Relaxed structures: Nb3TiC2Sn2

One point defect at a time was put into Nb3TiC2Sn2: C vacancy (next to 6 Nb); Ti-on-Nb antisite (site 3 of 3). The perfect cell has 32 atoms. Its lattice was held, and the atoms relaxed.

A neutral C vacancy (next to 6 Nb) in Nb3TiC2Sn2 (P3m1), 32-atom cell, relaxed in r2SCAN:
{"group": "P3m1", "cell": {"a": 6.489, "c": 13.755}, "sites": [["C", "1a", 0, 0, 0.923], ["C", "3d", 0.5001, 0.0002, 0.4178], ["C", "3d", 0.5003, 0.0006, 0.9228], ["Nb", "1b", "1/3", "2/3", 0.5011], ["Nb", "1b", "1/3", "2/3", 0.8388], ["Nb", "1c", "2/3", "1/3", 0.3348], ["Nb", "3d", 0.1639, 0.3277, 0.3361], ["Nb", "3d", 0.3297, 0.1649, 0.5005], ["Nb", "3d", 0.3331, 0.1666, 0.8373], ["Sn", "1b", "1/3", "2/3", 0.1687], ["Sn", "1c", "2/3", "1/3", 0.6664], ["Sn", "3d", 0.1668, 0.3336, 0.6696], ["Sn", "3d", 0.3331, 0.1666, 0.1657], ["Ti", "1c", "2/3", "1/3", 0.9987], ["Ti", "3d", 0.1667, 0.3333, 0.9999]]}

A neutral C vacancy (next to 6 Nb) in Nb3TiC2Sn2 (P3m1), 32-atom cell, relaxed in PBEsol:
{"group": "P3m1", "cell": {"a": 6.401, "c": 13.779}, "sites": [["C", "1b", "1/3", "2/3", 0.9237], ["C", "3d", 0.3329, 0.1665, 0.9236], ["C", "3d", 0.333, 0.1665, 0.4177], ["Nb", "1a", 0, 0, 0.3343], ["Nb", "1c", "2/3", "1/3", 0.501], ["Nb", "1c", "2/3", "1/3", 0.8374], ["Nb", "3d", 0.0028, 0.5014, 0.3344], ["Nb", "3d", 0.1667, 0.3333, 0.8364], ["Nb", "3d", 0.1676, 0.3353, 0.5015], ["Sn", "1a", 0, 0, 0.6666], ["Sn", "1c", "2/3", "1/3", 0.1681], ["Sn", "3d", 0.1668, 0.3336, 0.1657], ["Sn", "3d", 0.5001, 0.0001, 0.6692], ["Ti", "1a", 0, 0, 0.0004], ["Ti", "3d", 0.5, 0, 0.0012]]}

A neutral Ti-on-Nb antisite (site 3 of 3) in Nb3TiC2Sn2 (P3m1), 32-atom cell, relaxed in r2SCAN:
{"group": "P3m1", "cell": {"a": 6.489, "c": 13.755}, "sites": [["C", "1c", "2/3", "1/3", 0.4179], ["C", "1c", "2/3", "1/3", 0.9221], ["C", "3d", 0.164, 0.3281, 0.9215], ["C", "3d", 0.1666, 0.3332, 0.4182], ["Nb", "1a", 0, 0, 0.5022], ["Nb", "1b", "1/3", "2/3", 0.3346], ["Nb", "3d", 0.0014, 0.5007, 0.8384], ["Nb", "3d", 0.3332, 0.1666, 0.3349], ["Nb", "3d", 0.5001, 0.0003, 0.5015], ["Sn", "1a", 0, 0, 0.1656], ["Sn", "1b", "1/3", "2/3", 0.67], ["Sn", "3d", 0.0005, 0.5002, 0.1654], ["Sn", "3d", 0.332, 0.166, 0.6705], ["Ti", "1a", 0, 0, 0.8401], ["Ti", "1b", "1/3", "2/3", 0.9985], ["Ti", "3d", 0.3326, 0.1663, 0.9988]]}

A neutral Ti-on-Nb antisite (site 3 of 3) in Nb3TiC2Sn2 (P3m1), 32-atom cell, relaxed in PBEsol:
{"group": "P3m1", "cell": {"a": 6.401, "c": 13.779}, "sites": [["C", "1c", "2/3", "1/3", 0.4179], ["C", "1c", "2/3", "1/3", 0.9225], ["C", "3d", 0.1647, 0.3294, 0.9219], ["C", "3d", 0.1666, 0.3332, 0.418], ["Nb", "1a", 0, 0, 0.5022], ["Nb", "1b", "1/3", "2/3", 0.3341], ["Nb", "3d", 0.0013, 0.5006, 0.8378], ["Nb", "3d", 0.3332, 0.1666, 0.3344], ["Nb", "3d", 0.5001, 0.0002, 0.5015], ["Sn", "1a", 0, 0, 0.1653], ["Sn", "1b", "1/3", "2/3", 0.67], ["Sn", "3d", 0.0002, 0.5001, 0.1652], ["Sn", "3d", 0.3318, 0.1659, 0.6706], ["Ti", "1a", 0, 0, 0.84], ["Ti", "1b", "1/3", "2/3", 0.9997], ["Ti", "3d", 0.3324, 0.1662, 0.9995]]}
